Relaxed point defects in Zr6ZnN (P-1)

Each is one defect in a periodic cell, named by the atoms that it adds and removes. Nearby atoms may have rearranged, and its site needn't be the most stable one. Unless it was free, the lattice is the bulk crystal's, which may come from another functional.

One N vacancy (N5Zn6Zr36), relaxed in r2SCAN:
47
Lattice="-7.3944 4.8448 -5.3822 -7.8696 -4.8649 5.367 -0.4138 1.8554 10.7329" pbc="T T T"
N -8.79 2.395 -2.674
N -3.697 2.422 -2.691
Zr -7.553 4.285 -2.62
Zr -10.204 3.384 -1.304
Zr -5.118 3.402 -1.339
Zr -12.747 1.538 -0.885
Zr -7.676 1.519 -0.823
Zr -2.573 1.524 -0.841
Zn 0 0 0
Zn -10.203 0.097 0.02
Zr -7.61 4.233 0.844
Zr -5.073 2.316 1.295
Zr -10.229 2.444 1.429
Zr -12.803 1.375 2.64
Zr -7.751 1.495 2.587
Zr -2.598 1.487 2.594
N -6.474 -2.416 2.659
N -6.463 3.347 2.669
Zr -10.329 -0.573 2.752
Zr -5.235 -0.541 2.755
Zr -7.918 -1.452 4.02
Zr -7.916 4.315 4.026
Zr -5.32 2.482 4.494
Zr -10.362 2.308 4.651
Zn -2.72 0.948 5.32
Zn -12.958 0.887 5.398
Zn -7.839 0.918 5.359
Zr -5.316 -0.473 6.067
Zr -10.358 -0.646 6.224
Zr -7.762 -2.48 6.692
Zr -7.759 3.287 6.698
N -9.214 -1.512 8.049
Zr -10.443 2.377 7.963
Zr -5.349 2.408 7.966
Zr -13.08 0.348 8.124
Zr -7.926 0.34 8.131
Zr -2.875 0.461 8.077
Zr -5.448 -0.609 9.288
Zr -10.605 -0.481 9.422
Zr -8.068 -2.398 9.874
Zn -5.475 1.739 10.698
Zr -8.002 0.317 11.54
Zr -13.105 0.312 11.559
Zr -2.931 0.298 11.602
Zr -5.474 -1.548 12.022
Zr -10.56 -1.567 12.057
Zr -8.124 -2.45 13.338
